Relaxed point defects in CrNb4Si3 (I4/mcm)

Each is one defect in a periodic cell, named by the atoms that it adds and removes. Nearby atoms may have rearranged, and its site needn't be the most stable one. Unless it was free, the lattice is the bulk crystal's, which may come from another functional.

Cu in place of one Nb atom (Cr8CuNb31Si24), relaxed in r2SCAN:
64
Lattice="0 0 -9.8769 -9.96 0 0 0 9.96 0" pbc="T T T"
Nb -2.155 0.816 -9.875
Si -6.551 1.542 -9.875
Cu -9.246 2.057 -9.875
Nb -4.148 2.805 -9.876
Si -1.489 3.416 -9.875
Nb -2.795 5.778 -9.875
Si -8.392 6.53 -9.875
Nb -5.789 7.153 -9.876
Nb -0.789 7.794 -9.875
Si -3.408 8.403 -9.876
Nb -7.764 9.112 -9.875
Si -4.988 4.972 -8.652
Si -9.95 0.008 -8.638
Cr -4.967 0 -8.647
Cr -9.951 5.004 -8.633
Nb -7.785 0.834 -7.455
Si -3.404 1.555 -7.394
Nb -0.776 2.192 -7.43
Nb -5.781 2.798 -7.43
Nb -2.784 4.167 -7.422
Nb -7.157 5.78 -7.424
Si -1.56 6.543 -7.405
Nb -4.174 7.156 -7.411
Nb -9.156 7.788 -7.4
Si -6.542 8.411 -7.397
Nb -2.175 9.148 -7.403
Si -8.387 3.435 -7.346
Si -9.956 0.011 -6.172
Cr -4.984 0.013 -6.171
Si -4.975 4.981 -6.175
Cr 0.001 4.994 -6.16
Nb -2.175 0.813 -4.937
Si -6.549 1.577 -4.937
Nb -9.158 2.204 -4.937
Nb -4.183 2.81 -4.937
Si -1.563 3.422 -4.937
Nb -7.161 4.195 -4.937
Nb -2.796 5.788 -4.937
Si -8.398 6.555 -4.937
Nb -5.789 7.166 -4.937
Nb -0.805 7.787 -4.937
Si -3.421 8.404 -4.937
Nb -7.781 9.176 -4.937
Si -9.956 0.011 -3.702
Cr -4.984 0.014 -3.703
Si -4.975 4.982 -3.699
Cr 0.001 4.994 -3.714
Si -3.403 1.556 -2.481
Si -8.386 3.436 -2.529
Nb -2.784 4.167 -2.452
Nb -7.157 5.78 -2.451
Si -1.56 6.543 -2.469
Nb -4.174 7.156 -2.464
Nb -9.156 7.788 -2.474
Si -6.542 8.412 -2.477
Nb -2.174 9.148 -2.471
Nb -7.786 0.835 -2.418
Nb -0.776 2.193 -2.443
Nb -5.78 2.798 -2.444
Si -9.95 0.009 -1.236
Cr -4.966 0 -1.227
Cr -9.951 5.004 -1.241
Si -4.987 4.972 -1.222
Nb -7.189 4.129 0

Cu in place of one Cr atom (Cr7CuNb32Si24, net moment 3.1 μB), relaxed in r2SCAN:
64
Lattice="0 0 -9.8769 -9.96 0 0 0 9.96 0" pbc="T T T"
Nb -2.171 0.814 -9.875
Si -6.529 1.555 -9.875
Nb -4.164 2.807 -9.875
Si -1.532 3.446 -9.875
Si -8.42 6.518 -9.876
Nb -5.789 7.156 -9.874
Si -3.423 8.409 -9.875
Nb -7.782 9.149 -9.874
Si -9.956 0.002 -8.641
Cr -4.976 0.002 -8.641
Cu -9.958 4.981 -8.64
Si -4.976 4.982 -8.641
Nb -7.781 0.815 -7.408
Si -3.423 1.555 -7.407
Nb -0.814 2.168 -7.403
Nb -5.788 2.808 -7.408
Si -8.419 3.446 -7.405
Nb -2.81 4.164 -7.402
Nb -7.141 5.8 -7.402
Si -1.532 6.519 -7.406
Nb -4.163 7.157 -7.408
Nb -9.139 7.797 -7.402
Si -6.529 8.409 -7.407
Nb -2.17 9.151 -7.407
Si -9.956 0.002 -6.172
Cr -4.976 0.003 -6.17
Si -4.976 4.983 -6.172
Cr -9.956 4.982 -6.103
Nb -2.175 0.805 -4.94
Si -6.536 1.562 -4.935
Nb -9.149 2.177 -4.944
Nb -4.173 2.804 -4.94
Si -1.563 3.415 -4.923
Nb -7.151 4.176 -4.943
Nb -2.801 5.789 -4.943
Si -8.389 6.55 -4.922
Nb -5.778 7.161 -4.94
Nb -0.802 7.787 -4.943
Si -3.416 8.403 -4.935
Nb -7.777 9.16 -4.941
Si -9.956 0.002 -3.703
Cr -4.976 0.002 -3.703
Cr -9.955 4.983 -3.702
Si -4.976 4.982 -3.703
Nb -7.778 0.804 -2.465
Si -3.416 1.562 -2.47
Nb -0.802 2.177 -2.462
Nb -5.779 2.803 -2.465
Si -8.389 3.415 -2.482
Nb -2.802 4.176 -2.462
Nb -7.151 5.789 -2.462
Si -1.563 6.549 -2.481
Nb -4.174 7.161 -2.465
Nb -9.149 7.787 -2.461
Si -6.536 8.402 -2.47
Nb -2.175 9.159 -2.465
Cr -9.956 4.982 -1.301
Si -9.956 0.002 -1.233
Cr -4.976 0.002 -1.235
Si -4.976 4.982 -1.233
Nb -9.138 2.167 -0.003
Nb -7.14 4.164 -0.003
Nb -2.811 5.8 -0.003
Nb -0.814 7.798 -0.002

Cu in place of one Si atom (Cr8CuNb32Si23), relaxed in r2SCAN:
64
Lattice="0 0 -9.8769 -9.96 0 0 0 9.96 0" pbc="T T T"
Si -6.544 1.556 -9.869
Si -1.556 3.416 -9.869
Si -8.404 6.544 -9.869
Si -3.416 8.404 -9.869
Cr -4.98 0 -8.642
Cu 0 0 -8.642
Si -4.98 4.98 -8.642
Cr 0 4.98 -8.642
Nb -7.751 0.81 -7.407
Si -3.416 1.556 -7.416
Nb -0.81 2.209 -7.407
Nb -5.779 2.805 -7.404
Si -8.404 3.416 -7.416
Nb -2.805 4.181 -7.404
Nb -7.155 5.779 -7.404
Si -1.556 6.544 -7.416
Nb -4.181 7.155 -7.404
Nb -9.15 7.751 -7.407
Si -6.544 8.404 -7.416
Nb -2.209 9.15 -7.407
Cr -4.98 0 -6.177
Si 0 0 -6.239
Si -4.98 4.98 -6.167
Cr 0 4.98 -6.177
Nb -2.17 0.802 -4.94
Si -6.537 1.556 -4.938
Nb -9.158 2.17 -4.94
Nb -4.171 2.802 -4.937
Si -1.556 3.423 -4.938
Nb -7.158 4.171 -4.937
Nb -2.802 5.789 -4.937
Si -8.404 6.537 -4.938
Nb -5.789 7.158 -4.937
Nb -0.802 7.79 -4.94
Si -3.423 8.404 -4.938
Nb -7.79 9.158 -4.94
Cr -4.98 0 -3.704
Si 0 0 -3.704
Si -4.98 4.98 -3.704
Cr 0 4.98 -3.704
Nb -7.79 0.802 -2.467
Si -3.423 1.556 -2.469
Nb -0.802 2.17 -2.467
Nb -5.789 2.802 -2.471
Si -8.404 3.423 -2.469
Nb -2.802 4.171 -2.471
Nb -7.158 5.789 -2.471
Si -1.556 6.537 -2.469
Nb -4.171 7.158 -2.471
Nb -9.158 7.79 -2.467
Si -6.537 8.404 -2.469
Nb -2.17 9.158 -2.467
Cr -4.98 0 -1.231
Si 0 0 -1.169
Si -4.98 4.98 -1.241
Cr 0 4.98 -1.231
Nb -2.209 0.81 -0.001
Nb -9.15 2.209 -0.001
Nb -4.181 2.805 -0.004
Nb -7.155 4.181 -0.004
Nb -2.805 5.779 -0.004
Nb -5.779 7.155 -0.004
Nb -0.81 7.751 -0.001
Nb -7.751 9.15 -0.001
